Relaxed structures: amorphous SiO2/HfO2 with an oxide layer of 75% Ho and 25% Dy

Each slab has the added oxide between SiO2 below and HfO2 above. Learned potentials melted, quenched and relaxed it. DFT then relaxed only its middle, for up to 12 steps.

A slab (Dy2Hf24Ho6O108Si24), relaxed in r2SCAN:
164
Lattice="10.5 0 0 0 10.5 0 0 0 29" pbc="T T F"
O 6.786 10.088 5.392
O 1.712 0.873 5.52
O 9.535 0.22 5.597
O 4.285 0.281 5.585
O 4.627 8.132 5.651
O 3.583 2.873 5.944
O 4.343 5.45 5.898
O 7.779 2.079 5.951
O 2.183 6.984 5.966
Si 5.308 9.598 6.002
Si 8.001 0.454 6.13
Si 3.167 1.306 6.152
Si 0.483 0.132 6.332
O 9.868 6.897 6.276
Si 3.774 6.914 6.363
O 8.024 4.979 6.543
O 0.832 9.074 6.605
Si 4.42 4.039 6.726
Si 0.841 7.464 6.754
Si 7.532 3.424 6.875
O 5.934 3.531 6.933
Si 8.569 6.41 7.165
O 7.524 7.674 7.407
O 5.565 9.463 7.599
O 7.997 10.326 7.659
O 0.487 0.898 7.778
O 3.092 1.121 7.758
O 3.866 6.94 8.007
O 8.294 2.97 8.226
O 3.903 4.361 8.241
Si 7.041 9.083 8.161
O 1.005 6.893 8.278
Si 1.804 0.98 8.723
O 9.058 6.115 8.676
Si 3.947 5.738 9.114
O 0.132 3.875 9.284
Si 10.305 6.906 9.406
Si 9.081 3.354 9.577
O 6.729 8.559 9.687
O 1.609 10.149 9.682
O 2.195 2.165 9.8
O 5.348 6.058 9.85
O 2.575 5.45 9.906
O 10.07 8.428 9.891
Si 1.195 4.693 10.228
O 9.088 1.96 10.351
O 8.266 4.416 10.479
Si 5.984 7.396 10.588
O 0.261 5.983 10.693
Si 0.56 9.465 10.73
Si 2.696 2.573 11.313
O 4.663 7.973 11.356
O 10.207 0.069 11.534
O 4.172 3.248 11.491
O 7.184 6.732 11.513
O 1.524 3.804 11.564
Si 9.033 1.18 11.756
Si 7.717 5.169 11.783
O 1.252 8.573 11.88
O 7.631 0.47 12.085
O 6.401 4.431 12.347
O 2.5 1.446 12.386
O 2.786 6.213 12.623
Si 3.897 7.352 12.683
Si 5.18 3.452 12.794
O 9.449 2.132 12.982
O 8.816 5.354 12.958
O 5.899 2.058 13.206
Ho 0.688 5.434 13.185
Si 6.7 0.645 13.445
Si 1.401 8.54 13.529
O 5.139 6.842 13.585
O 3.107 8.575 13.625
O 5.763 9.877 13.581
Ho 0.952 1.543 13.819
O 4.404 4.043 14.091
Ho 7.296 6.765 14.244
O 0.629 9.818 14.17
O 0.868 7.227 14.263
O 0.487 3.761 14.484
O 8.627 8.344 14.471
O 7.736 0.809 14.75
Ho 8.949 3.102 15.051
Ho 4.565 9.565 15.281
Hf 9.215 9.89 15.405
O 2.299 1.239 15.512
O 7.39 4.808 15.521
Dy 4.17 6.261 15.498
O 10.118 1.263 15.652
O 6.039 7.854 15.72
O 5.111 1.056 15.751
Dy 3.839 2.735 15.751
O 3.133 7.87 16.563
O 3.051 4.833 16.674
O 0.12 9.619 17.016
Hf 1.104 1.123 17.133
O 8.047 2.824 17.244
O 8.042 9.702 17.194
O 0.127 3.037 17.281
Ho 6.507 1.101 17.372
O 5.406 3.141 17.366
O 5.436 6.12 17.373
Hf 6.908 4.62 17.493
O 8.108 6.434 17.526
O 5.412 9.648 17.454
O 0.636 6.342 17.566
Hf 6.642 7.972 17.665
Hf 1.492 8.23 17.695
Hf 1.419 4.455 17.8
O 2.584 2.512 17.91
O 2.425 10.177 18.064
O 10.442 1.035 18.939
Hf 9.27 2.805 18.91
Hf 9.229 9.837 18.919
Hf 4.208 2.998 19.021
Hf 4.157 6.228 19.005
Hf 9.482 6.37 18.991
Hf 4.123 9.673 18.968
O 4.836 1.087 19.131
O 5.259 7.91 19.23
O 10.456 8.196 19.192
O 7.945 4.509 19.315
O 10.446 4.548 19.298
O 7.892 1.053 19.371
O 2.689 4.674 19.41
O 5.283 4.66 19.439
O 2.69 7.914 19.36
O 7.908 8.185 19.411
O 3.768 2.826 21.065
O 9.019 2.822 21.061
O 3.769 6.324 21.064
O 9.018 6.321 21.062
O 3.768 9.823 21.064
O 9.017 9.82 21.062
O 1.24 2.822 21.26
O 6.491 2.821 21.259
O 1.24 6.324 21.259
O 6.489 6.321 21.257
O 1.24 9.824 21.259
O 6.489 9.822 21.257
Hf 2.352 1.073 21.548
Hf 7.602 1.071 21.544
Hf 2.353 4.575 21.548
Hf 7.603 4.571 21.544
Hf 2.354 8.074 21.547
Hf 7.602 8.072 21.544
Hf 5.017 2.822 22.649
Hf 10.265 2.821 22.648
Hf 5.016 6.321 22.648
Hf 10.265 6.321 22.647
Hf 5.017 9.821 22.649
Hf 10.267 9.82 22.648
O 3.719 1.075 23.022
O 8.968 1.074 23.019
O 3.719 4.578 23.024
O 8.969 4.573 23.02
O 3.72 8.074 23.023
O 8.969 8.072 23.02
O 0.911 1.071 23.072
O 6.161 1.071 23.07
O 0.91 4.572 23.07
O 6.161 4.571 23.07
O 0.911 8.072 23.072
O 6.162 8.071 23.068

A slab (Dy2Hf24Ho6O108Si24), relaxed in r2SCAN:
164
Lattice="10.5 0 0 0 10.5 0 0 0 29" pbc="T T F"
O 10.209 9.089 5.247
O 7.659 10.104 5.237
O 9.969 1.146 5.334
O 5.078 9.391 5.312
O 5.818 1.536 5.351
O 4.571 6.675 5.428
O 2.568 8.235 5.447
O 1.618 2.688 5.597
Si 6.171 0 5.813
O 4.926 4.071 5.798
O 2.42 5.132 5.838
Si 9.177 10.267 5.767
Si 4.148 8.184 5.901
O 7.561 3.459 5.986
Si 1.2 8.951 5.961
O 1.77 10.483 5.973
Si 0.911 1.338 6.103
Si 6.017 2.934 6.191
Si 4.015 5.354 6.216
Si 1.333 4.062 6.432
O 10.188 4.301 6.438
Si 8.727 3.839 7.076
O 0.701 8.116 7.265
O 6.209 0.022 7.443
O 9.097 10.41 7.407
O 4.386 8.223 7.524
O 0.667 1.459 7.703
O 5.759 2.565 7.762
O 4.184 5.686 7.825
O 8.077 5.046 7.937
O 8.884 2.545 8.049
O 1.819 3.884 7.953
Si 9.695 1.157 8.293
Si 5.887 1.155 8.553
Si 4.749 7.035 8.584
O 6.361 6.863 8.794
Si 0.97 7.788 8.8
O 1.26 6.23 8.998
Si 1.125 4.631 9.231
O 4.459 1.124 9.334
O 2.24 8.668 9.37
Ho 6.877 8.979 9.405
O 10.023 4.427 9.493
Si 8.511 5.086 9.521
O 6.996 0.653 9.572
O 9.855 0.765 9.838
O 10.322 8.365 9.794
O 4.025 6.982 10.017
O 8.67 6.582 10.076
O 1.847 4.042 10.543
Si 3.33 8.338 10.532
O 4.717 9.345 10.463
O 7.525 4.419 10.607
Si 4.35 0.481 10.818
Si 9.294 7.795 10.892
O 8.105 8.857 11.137
Si 9.815 1.079 11.43
O 2.924 0.476 11.47
O 10.423 2.548 11.694
O 5.509 0.981 11.834
O 8.236 1.103 11.882
Si 1.05 3.689 11.907
O 2.869 8.134 12.036
Si 7.025 4.704 12.168
O 0.368 5.083 12.377
O 9.768 7.418 12.41
O 10.397 10.416 12.396
Si 6.823 1.609 12.503
O 5.807 5.671 12.474
O 6.704 3.181 12.643
O 2.076 3.191 13.03
O 8.334 5.229 13.048
Si 9.774 5.938 13.174
Ho 2.139 9.95 13.207
Ho 8.375 9.573 13.348
Dy 4.716 7.343 13.459
O 6.861 8.178 13.931
O 7.001 0.882 13.97
O 3.959 9.27 14.206
Si 1.665 2.796 14.557
O 1.598 1.163 14.689
O 3.046 6.209 14.66
O 10.134 6.204 14.739
O 1.107 8.816 14.875
O 0.274 3.457 15.014
O 2.979 3.296 15.432
O 6.418 3.686 15.38
O 8.879 9.096 15.399
Hf 1.576 7.044 15.612
O 5.4 7.005 15.688
Hf 6.689 1.848 15.767
Dy 4.637 4.865 15.812
Hf 7.337 7.813 15.857
Ho 0.212 10.447 16.052
O 4.937 0.988 16.188
Ho 4.378 9.225 16.24
Ho 9.663 4.665 16.331
O 8.624 1.187 16.433
Hf 3.264 1.931 16.962
O 7.843 6.137 17.049
O 2.737 7.807 17.05
O 2.594 10.442 17.025
O 0.783 5.843 17.194
O 6.467 9.084 17.152
O 1.268 2.201 17.39
O 4.49 3.64 17.645
O 6.745 2.288 17.82
O 0.344 9.185 17.827
Hf 8.216 1.045 18.381
O 9.416 4.588 18.626
Hf 2.377 9.141 18.563
O 4.326 9.18 18.75
O 8.321 9.608 18.916
O 3.482 1.814 19.009
Hf 7.775 5.729 19.023
O 9.8 1.65 19.141
Hf 5.37 2.629 19.231
Hf 0.52 5.703 19.204
Hf 6.192 9.176 19.21
Hf 1.233 2.098 19.314
O 9.371 7.006 19.476
Hf 10.015 8.869 19.556
O 1.478 0.119 19.84
O 6.501 0.673 19.752
O 1.514 4.061 19.827
O 6.686 4.136 19.786
O 6.76 7.364 19.79
O 1.409 7.587 19.752
O 0.201 2.218 21.482
O 5.452 2.22 21.486
O 0.206 5.721 21.485
O 5.455 5.719 21.486
O 0.204 9.223 21.485
O 5.455 9.222 21.487
O 2.73 2.22 21.684
O 7.98 2.219 21.682
O 2.733 5.718 21.683
O 7.983 5.72 21.68
O 2.733 9.22 21.683
O 7.981 9.22 21.689
Hf 1.619 0.469 21.968
Hf 6.869 0.469 21.972
Hf 1.619 3.969 21.969
Hf 6.869 3.969 21.969
Hf 1.621 7.469 21.969
Hf 6.87 7.469 21.971
Hf 4.205 2.219 23.074
Hf 9.456 2.218 23.07
Hf 4.207 5.718 23.073
Hf 9.456 5.718 23.07
Hf 4.207 9.22 23.072
Hf 9.459 9.218 23.073
O 0.254 0.47 23.442
O 5.503 0.471 23.444
O 0.252 3.969 23.44
O 5.502 3.968 23.443
O 0.254 7.471 23.441
O 5.503 7.468 23.443
O 3.061 0.47 23.495
O 8.313 0.471 23.497
O 3.06 3.97 23.498
O 8.311 3.969 23.493
O 3.063 7.47 23.494
O 8.312 7.467 23.497

A slab (Dy2Hf24Ho6O108Si24), relaxed in r2SCAN:
164
Lattice="10.5 0 0 0 10.5 0 0 0 30" pbc="T T F"
O 7.376 3.233 5.387
O 6.539 0.26 5.795
Si 7.037 1.801 6.173
O 9.09 5.178 6.288
O 6.461 5.6 6.341
Si 7.638 4.477 6.428
O 8.537 1.467 6.7
O 4.227 7.091 6.801
O 10.352 9.984 6.757
O 5.668 2.308 6.912
O 6.605 8.215 6.86
O 0.634 2.072 6.981
O 10.481 7.232 7.016
Si 6.073 9.755 7.012
O 4.453 9.65 7.149
Si 5.798 6.813 7.17
Si 9.944 0.983 7.287
O 2.06 8.692 7.282
O 3.15 3.108 7.378
O 0.946 4.693 7.389
Si 10.15 5.696 7.413
Si 0.469 8.68 7.533
Si 3.575 8.362 7.619
Si 1.544 3.213 7.718
O 7.687 3.846 7.926
Si 4.573 2.698 8.038
O 6.627 10.364 8.428
O 5.784 6.479 8.778
O 9.738 0.863 8.887
O 9.519 5.755 8.906
O 4.537 1.378 8.994
O 5.279 3.87 8.953
O 0.088 8.867 9.115
O 3.736 7.984 9.208
O 1.504 2.949 9.306
Si 6.876 3.673 9.311
Si 5.978 0.838 9.559
O 6.965 2.126 9.81
Si 10.173 10.231 9.915
Si 4.827 7.025 9.97
O 7.5 4.758 10.335
Si 8.831 5.737 10.379
O 0.914 0.491 10.724
Si 1.3 2.14 10.685
O 8.559 7.278 10.77
O 4.081 5.897 10.87
O 5.849 7.811 10.93
O 8.942 9.883 10.86
O 5.864 0.063 10.987
O 2.779 2.163 11.271
O 9.719 5.181 11.576
O 0.326 2.897 11.704
Si 8.97 8.513 11.755
O 1.797 5.111 11.859
O 2.588 7.743 11.966
Si 2.976 6.199 12.076
Si 0.408 4.421 12.35
O 3.826 0.221 12.522
Si 6.37 7.747 12.463
O 10.351 8.504 12.517
Si 5.394 10.29 12.516
Si 3.359 1.802 12.699
O 7.699 8.654 12.757
Ho 1.72 9.398 12.793
O 6.593 6.311 13.045
O 4.428 2.865 13.109
O 5.267 8.772 13.168
O 3.681 5.953 13.531
O 6.256 0.664 13.557
Dy 5.491 4.665 13.711
O 2.197 1.409 13.835
O 0.25 4.412 13.927
O 6.624 3.006 14.749
O 1.968 8.77 14.82
Si 5.997 1.515 14.929
O 4.406 1.283 15.334
Dy 3.756 7.386 15.342
Si 2.802 1.572 15.369
O 2.592 3.134 15.717
O 5.302 5.496 15.809
Ho 0.557 4.317 15.996
O 6.79 0.791 16.152
Ho 7.655 9.278 16.325
O 9.739 9.951 16.326
O 2.455 5.703 16.397
O 5.739 8.059 16.36
O 2.047 0.657 16.451
O 9.63 2.528 16.459
Ho 7.724 3.695 16.614
O 9.231 5.396 16.6
Hf 1.155 9.253 16.616
Hf 4.011 4.213 16.775
O 5.622 3.129 17.237
O 2.878 8.174 17.243
Hf 9.503 1.163 17.888
Hf 6.003 6.79 17.865
O 0.424 7.686 17.98
O 7.885 7.739 17.966
O 3.159 3.295 18.325
O 7.789 10.329 18.283
Ho 5.995 1.25 18.413
O 0.683 5.15 18.375
O 7.355 5.225 18.357
O 4.246 5.658 18.367
Hf 9.344 6.258 18.448
Hf 2.252 6.553 18.361
O 0.662 10.295 18.436
O 4.12 0.135 18.546
O 7.989 2.508 18.594
Ho 2.289 1.313 18.868
O 0.262 2.332 18.955
O 5.663 8.009 19.392
O 2.403 7.983 19.843
Hf 7.719 9.1 19.914
O 5.658 2.738 19.985
Hf 0.819 3.905 20.031
Hf 7.314 3.949 19.988
Hf 4.056 4.035 20.021
Hf 0.548 9.003 19.997
Hf 4.112 9.275 19.964
O 9.361 7.769 20.074
O 9.308 4.895 20.232
O 2.36 5.34 20.347
O 5.977 10.336 20.433
O 9.334 10.342 20.419
O 5.814 5.218 20.509
O 2.31 10.384 20.517
O 2.412 2.758 20.555
O 0.6 4.027 22.095
O 4.094 4.028 22.094
O 7.596 4.032 22.089
O 0.594 9.278 22.092
O 4.103 9.28 22.09
O 7.593 9.28 22.092
O 0.596 1.303 22.292
O 4.099 1.304 22.285
O 7.597 1.308 22.276
O 0.599 6.553 22.287
O 4.097 6.555 22.283
O 7.596 6.556 22.285
Hf 2.346 0.191 22.575
Hf 5.849 0.188 22.574
Hf 9.344 0.191 22.576
Hf 2.347 5.438 22.579
Hf 5.846 5.44 22.575
Hf 9.346 5.442 22.575
Hf 0.596 2.776 23.679
Hf 4.098 2.773 23.677
Hf 7.596 2.775 23.671
Hf 0.597 8.025 23.675
Hf 4.098 8.024 23.675
Hf 7.596 8.025 23.676
O 5.845 4.065 24.045
O 9.345 4.068 24.046
O 2.347 9.318 24.044
O 9.341 9.318 24.047
O 2.348 1.625 24.102
O 5.851 1.624 24.099
O 9.342 1.627 24.102
O 2.346 4.066 24.053
O 2.348 6.877 24.103
O 5.845 6.874 24.102
O 9.346 6.876 24.101
O 5.846 9.317 24.05

A slab (Dy2Hf24Ho6O108Si24), relaxed in r2SCAN:
164
Lattice="10.5 0 0 0 10.5 0 0 0 29" pbc="T T F"
O 6.931 1.698 5.157
O 6.355 4.455 5.386
O 7.755 9.486 5.381
O 8.863 3.273 5.506
O 6.727 7.056 5.656
O 9.401 7.14 5.744
Si 7.271 3.165 5.801
Si 6.895 0.259 5.958
O 0.881 2.665 5.994
Si 8.002 7.991 6.043
O 5.298 10.439 5.96
O 4.234 6.1 6.071
Si 5.842 5.8 6.202
O 1.516 6.285 6.209
O 3.029 1.208 6.579
Si 10.006 3.238 6.643
O 3.01 3.944 6.601
Si 10.464 6.344 6.75
Si 2.876 5.554 6.794
Si 2.219 2.569 6.913
O 10.113 4.796 7.089
Si 4.367 0.51 7.164
O 7.133 3.147 7.413
O 7.339 0.576 7.517
O 8.03 8.326 7.627
O 6.109 5.636 7.789
O 9.803 2.257 7.961
O 5.075 1.674 8.066
O 4.183 9.731 8.126
O 10.271 7.116 8.174
Si 6.678 1.872 8.284
O 2.779 5.827 8.394
O 1.797 2.549 8.492
Si 8.895 7.682 8.832
Si 0.386 2.086 9.162
Si 6.375 6.395 9.204
O 5.942 8.026 9.226
Si 4.558 8.852 9.428
O 7.997 6.527 9.501
O 0.364 0.541 9.642
O 7.132 1.938 9.812
O 9.204 8.885 9.82
O 3.535 7.703 9.922
Si 2.809 6.23 9.956
O 0.131 3.029 10.46
O 5.734 5.785 10.493
O 3.18 4.753 10.604
O 4.707 9.942 10.616
Si 9.966 10.07 10.587
O 1.462 6.689 10.764
O 3.975 2.01 11.182
O 8.781 0.438 11.251
Si 7.611 1.576 11.341
O 0.555 9.246 11.506
Si 3.439 3.504 11.593
Si 4.726 0.628 11.718
Si 0.712 7.644 11.845
O 9.699 7.028 11.916
O 6.283 0.926 12.078
Si 0.357 3.171 12.053
Dy 6.421 7.227 12.117
O 7.975 2.827 12.228
O 2.003 3.272 12.384
O 4.516 4.04 12.705
O 10.245 4.54 12.658
O 4.405 6.845 12.79
O 10.48 1.867 12.878
O 7.699 5.608 12.879
Si 9.285 5.822 12.951
O 4.18 0.019 13.106
O 1.436 7.618 13.308
Si 4.23 5.456 13.537
O 6.974 8.737 13.543
Ho 6.943 3.635 13.959
Ho 2.745 9.332 14.18
Si 0.06 1.036 14.314
O 2.813 5.211 14.313
O 9.523 10.348 14.303
O 1.653 0.637 14.399
O 9.655 6.46 14.389
O 5.394 5.3 14.689
Ho 5.961 10.379 14.812
Ho 1.984 3.092 14.929
Ho 8.71 8.528 14.901
Hf 1.112 6.534 15.174
O 6.341 1.992 15.278
O 10.484 2.18 15.45
O 3.002 7.267 15.724
O 8.013 3.948 15.768
O 0.759 4.716 15.809
O 4.101 9.618 15.81
O 3.699 3.358 16.089
O 0.253 8.178 16.055
O 7.218 9.295 16.209
Hf 4.099 5.455 16.329
Hf 6.844 2.983 17.111
Ho 9.89 3.528 17.113
Hf 3.423 8.534 17.422
O 8.418 1.823 17.614
O 4.913 6.937 17.594
O 2.736 4.997 17.69
O 5.345 4.428 17.795
O 5.21 1.787 17.856
O 1.699 2.258 17.857
O 8.828 7.342 17.924
O 1.784 7.23 17.989
Dy 6.763 8.307 18.051
Hf 0.149 8.351 18.115
O 1.964 9.755 18.101
Hf 3.558 3.049 18.166
O 8.028 4.367 18.343
O 4.796 9.394 18.582
O 0.073 4.817 18.856
O 10.142 10.107 18.931
Hf 1.464 0.845 19.249
Hf 8.819 5.844 19.326
O 7.188 9.99 19.298
Hf 5.394 0.585 19.434
Hf 8.628 0.915 19.378
Hf 1.794 5.735 19.367
Hf 4.983 5.751 19.434
O 3.424 1.52 19.769
O 3.517 4.328 19.837
O 6.853 6.721 19.773
O 10.372 1.948 19.904
O 6.907 1.957 19.938
O 3.506 7.02 19.89
O 0.036 7.169 19.884
O 1.693 0.636 21.525
O 5.196 0.637 21.524
O 8.691 0.631 21.522
O 1.688 5.885 21.523
O 5.194 5.888 21.52
O 8.697 5.88 21.52
O 1.694 3.162 21.713
O 5.193 3.163 21.711
O 8.693 3.157 21.716
O 1.694 8.412 21.714
O 5.193 8.414 21.712
O 8.695 8.408 21.713
Hf 3.443 2.046 22.006
Hf 6.942 2.044 22.007
Hf 10.444 2.043 22.005
Hf 3.442 7.297 22.003
Hf 6.942 7.295 22.001
Hf 10.443 7.291 22.006
Hf 1.693 4.629 23.104
Hf 5.193 4.63 23.102
Hf 8.693 4.628 23.105
Hf 1.694 9.879 23.106
Hf 5.194 9.88 23.105
Hf 8.693 9.877 23.105
O 3.444 0.671 23.476
O 6.944 0.67 23.481
O 10.441 0.668 23.477
O 3.444 3.48 23.531
O 6.94 3.481 23.531
O 10.445 3.478 23.531
O 3.442 5.921 23.473
O 6.943 5.922 23.473
O 10.441 5.919 23.481
O 3.444 8.729 23.532
O 6.942 8.729 23.528
O 10.444 8.728 23.533

A slab (Dy2Hf24Ho6O108Si24), relaxed in r2SCAN:
164
Lattice="10.5 0 0 0 10.5 0 0 0 29" pbc="T T F"
O 0.493 5.216 5.157
O 2.573 7.153 5.345
O 10.473 7.84 5.6
O 10.097 2.412 5.761
Si 1.056 6.641 5.783
O 5.292 7.533 5.865
O 3.752 9.564 5.897
O 7.954 8.522 6.011
Si 0.107 3.94 6.149
O 7.368 5.939 6.225
Si 3.743 7.962 6.197
O 5.491 1.182 6.364
Si 6.806 7.455 6.481
O 10.063 10.273 6.487
O 2.925 1.389 6.636
Si 9.496 8.738 6.553
Si 4.159 0.345 6.79
O 8.011 1.134 6.897
Si 9.605 1.288 6.869
O 1.523 3.655 6.853
O 6.892 3.44 7.018
O 9.396 4.462 7.087
Si 6.64 1.864 7.295
Si 7.82 4.749 7.25
O 1.114 6.364 7.375
Si 2.595 2.684 7.527
O 3.906 3.559 7.846
O 3.295 7.754 7.762
O 6.683 7.696 8.092
O 9.544 8.254 8.114
O 5.128 5.672 8.314
O 4.412 10.347 8.326
O 10.08 1.79 8.363
Si 2.109 6.927 8.507
O 7.615 5.301 8.769
O 6.284 1.548 8.86
O 2.072 2.208 8.963
Si 4.027 4.717 8.967
Si 6.416 6.373 8.977
O 2.67 5.581 9.166
Si 10.116 7.808 9.534
Si 5.141 0.57 9.594
Si 0.611 2.187 9.605
O 1.297 7.861 9.564
O 9.827 6.265 9.91
O 0.129 3.667 10.053
O 3.986 1.273 10.508
O 4.352 4.258 10.511
O 6.132 6.805 10.471
O 5.82 9.932 10.534
O 9.697 8.908 10.597
O 1.157 1.262 10.843
Si 10.429 5.07 10.862
Si 2.665 0.814 11.398
O 1.216 5.66 11.638
O 3.679 6.611 11.68
O 2.66 9.75 11.66
O 9.437 0.759 11.807
Si 4.099 5.1 11.898
Dy 1.962 7.792 11.987
Si 9.258 9.651 11.981
Si 6.327 6.763 12.065
Si 6.102 9.648 12.115
O 9.58 4.741 12.169
O 7.697 9.451 12.239
O 7.817 6.619 12.469
O 7.615 2.638 12.717
O 5.595 5.325 12.674
O 5.627 8.13 12.713
O 2.769 1.63 12.824
Si 8.987 1.843 12.946
O 3.185 4.273 13.015
O 5.479 0.164 13.136
O 10.194 8.881 13.07
Ho 8.002 4.785 13.531
O 10.193 2.8 13.554
Ho 0.797 4.904 13.71
Si 3.205 2.786 13.829
O 1.474 6.969 14.141
O 8.753 0.86 14.238
Ho 6.544 1.406 14.529
O 4.642 2.696 14.523
O 2.016 3.01 14.944
O 9.59 6.161 14.861
Hf 0.13 8.174 14.909
O 6.831 6.377 15.041
Ho 0.155 1.384 15.196
O 7.303 3.469 15.25
Ho 5.543 8.152 15.215
O 1.092 9.957 15.233
Dy 5.321 4.737 15.295
O 6.814 9.876 15.424
O 3.994 6.546 15.467
Hf 8.272 6.396 16.516
O 9.263 8.36 16.491
O 9.073 1.225 16.888
O 9.233 4.568 16.882
O 1.304 7.876 16.868
O 6.548 1.405 17.014
O 3.972 4.451 16.972
Hf 2.779 6.398 17.035
Ho 2.375 9.968 16.995
O 1.178 1.45 17.125
O 1.468 4.792 17.116
O 4.143 8.669 17.122
O 6.627 4.885 17.211
O 6.799 7.985 17.175
Hf 7.718 9.994 17.183
O 3.75 1.158 17.328
Hf 7.854 3.106 17.262
Hf 2.609 2.958 17.506
O 9.276 6.546 18.411
Hf 10.473 4.783 18.537
Hf 10.471 8.156 18.53
Hf 10.315 1.203 18.616
Hf 5.277 1.42 18.586
O 4.012 6.475 18.603
Hf 5.406 8.047 18.609
Hf 5.234 4.776 18.666
O 9.234 9.886 18.696
O 9.299 2.969 18.797
O 6.291 10.009 18.884
O 4.032 3.037 18.985
O 6.575 3.021 19.02
O 1.328 9.918 18.953
O 1.32 3.033 19.082
O 1.243 6.513 19.095
O 6.456 6.431 19.203
O 0.11 1.232 20.719
O 5.359 1.234 20.723
O 0.111 4.733 20.715
O 5.359 4.738 20.725
O 0.108 8.232 20.716
O 5.359 8.234 20.726
O 2.639 1.231 20.922
O 7.889 1.231 20.909
O 2.641 4.73 20.919
O 7.89 4.731 20.91
O 2.64 8.233 20.921
O 7.886 8.229 20.917
Hf 1.527 2.981 21.204
Hf 6.774 2.98 21.2
Hf 1.527 6.481 21.201
Hf 6.772 6.479 21.208
Hf 1.526 9.98 21.204
Hf 6.774 9.981 21.203
Hf 4.114 1.231 22.311
Hf 9.36 1.229 22.301
Hf 4.112 4.731 22.311
Hf 9.362 4.728 22.3
Hf 4.112 8.231 22.312
Hf 9.363 8.227 22.302
O 0.158 2.983 22.675
O 2.967 2.981 22.736
O 5.41 2.984 22.677
O 8.216 2.978 22.724
O 0.158 6.478 22.672
O 2.966 6.481 22.732
O 5.409 6.482 22.687
O 8.217 6.477 22.73
O 0.159 9.977 22.675
O 2.968 9.982 22.735
O 5.411 9.983 22.681
O 8.218 9.982 22.725

A slab (Dy2Hf24Ho6O108Si24), relaxed in r2SCAN:
164
Lattice="10.5 0 0 0 10.5 0 0 0 29" pbc="T T F"
O 1.396 0.926 5.144
O 4.021 1.155 5.186
O 2.792 8.955 5.191
O 6.609 2.054 5.339
O 0.823 3.657 5.449
Si 2.76 0.124 5.604
O 9.337 1.757 5.591
O 4.261 6.503 5.641
O 4.731 3.863 5.714
Si 0.438 2.083 5.834
Si 5.057 2.26 5.872
O 1.676 6.366 6.038
Si 2.963 7.455 6.021
Si 7.914 2.068 6.344
O 9.622 5.495 6.25
Si 0.707 5.04 6.388
Si 5.08 5.308 6.439
O 6.716 5.609 6.452
O 8.079 3.522 7.048
Si 8.201 5.135 7.021
O 2.84 0.066 7.223
O 0.707 1.94 7.416
O 7.493 1.018 7.535
O 5.08 1.998 7.485
O 3.342 8.028 7.499
O 5.368 9.921 7.798
O 1.086 4.467 7.9
O 4.499 5.243 7.968
Si 3.788 9.513 7.992
Si 6.01 0.874 8.214
O 8.447 5.785 8.478
Si 0.792 3.009 8.619
O 8.141 8.123 9.381
O 9.945 2.617 9.475
O 3.317 9.777 9.475
Si 4.809 5.215 9.597
Si 8.965 6.737 9.623
O 0.001 7.343 9.731
O 5.962 1.249 9.765
O 1.979 2.932 9.754
O 5.787 3.957 9.929
O 8.552 0.291 10.074
O 5.523 6.591 10.203
O 3.386 5.083 10.36
Si 8.05 9.32 10.466
Si 9.19 1.746 10.651
Si 6.258 2.58 10.686
Si 2.272 4.049 10.939
O 7.855 2.634 10.965
O 8.891 5.919 11.033
O 6.5 9.109 10.953
Si 2.944 9.482 10.974
O 0.827 4.772 11.179
Si 0.174 8.055 11.183
O 1.406 9.042 11.174
Si 5.539 7.772 11.34
O 4.017 8.373 11.446
O 9.253 8.864 11.573
O 3.097 0.27 11.884
O 10.14 1.406 11.915
O 5.403 2.332 12.014
Si 10.16 5.509 12.033
O 2.76 3.397 12.34
O 0.338 7.005 12.409
O 5.94 7.563 12.861
Dy 1.685 1.504 13.04
Ho 5.003 10.411 13.113
O 7.194 0.353 13.156
O 9.652 4.767 13.316
Hf 4.706 3.357 13.641
O 4.844 5.25 13.59
Ho 9.14 9.921 13.675
O 3.705 1.468 13.997
O 6.866 2.888 14.167
O 3.972 8.896 14.221
O 0.692 10.383 14.28
Si 7.121 1.304 14.522
Hf 4.891 7.003 14.605
Ho 8.182 4.477 14.799
Ho 2.059 8.524 14.953
O 8.596 0.997 15.109
O 8.511 8.456 15.073
O 5.778 0.724 15.227
O 6.961 6.255 15.25
O 3.064 6.695 15.273
O 1.964 2.331 15.644
O 4.755 3.26 15.702
Si 7.445 7.642 15.968
Ho 0.015 1.469 16.123
Hf 3.874 1.51 16.073
O 9.418 3.436 16.096
O 5.913 8.263 16.187
O 2.143 9.537 16.781
Dy 2.087 4.095 17.32
O 8.092 7.503 17.455
O 4.336 0.19 17.641
O 10.36 0.079 17.773
O 7.473 2.369 17.8
O 7.496 4.971 17.832
O 0.187 5.234 17.794
O 3.987 5.25 17.773
O 3.607 2.554 17.855
O 0.487 2.624 17.98
Ho 5.634 3.704 17.956
Hf 9.112 3.662 18.132
Hf 5.541 9.155 18.118
O 7.392 10.024 18.071
Si 2.129 8.999 18.303
Hf 9.205 9.04 18.396
O 0.78 8.065 18.5
O 3.489 8.121 18.57
O 5.842 7.462 19.177
Hf 7.358 1.146 19.416
Hf 4.061 6.275 19.405
Hf 7.465 6.263 19.366
Hf 0.41 1.245 19.488
Hf 3.85 1.244 19.465
Hf 0.286 6.263 19.451
O 2.107 10.12 19.527
O 5.612 2.241 19.616
O 9.119 2.256 19.701
O 9.091 7.502 19.734
O 2.153 5.442 19.776
O 9.161 4.949 19.891
O 5.682 5.028 19.882
O 5.544 10.181 19.909
O 2.136 2.132 19.965
O 9.151 10.219 19.989
O 0.384 0.859 21.565
O 3.894 0.859 21.567
O 7.384 0.859 21.568
O 0.389 6.11 21.565
O 3.892 6.108 21.566
O 7.386 6.11 21.566
O 0.389 3.579 21.754
O 3.891 3.578 21.756
O 7.393 3.579 21.758
O 0.385 8.83 21.768
O 3.888 8.829 21.765
O 7.383 8.828 21.767
Hf 2.14 4.693 22.043
Hf 5.641 4.696 22.043
Hf 9.14 4.694 22.044
Hf 2.136 9.941 22.049
Hf 5.636 9.946 22.054
Hf 9.133 9.942 22.051
Hf 0.387 2.106 23.148
Hf 3.888 2.107 23.15
Hf 7.388 2.108 23.152
Hf 0.385 7.353 23.154
Hf 3.887 7.354 23.154
Hf 7.383 7.354 23.155
O 2.137 0.807 23.521
O 5.637 0.811 23.531
O 9.134 0.808 23.524
O 2.136 6.054 23.521
O 5.638 6.056 23.525
O 9.137 6.056 23.523
O 2.137 3.249 23.568
O 5.639 3.254 23.569
O 9.141 3.252 23.574
O 2.136 8.497 23.577
O 5.634 8.501 23.583
O 9.132 8.498 23.579
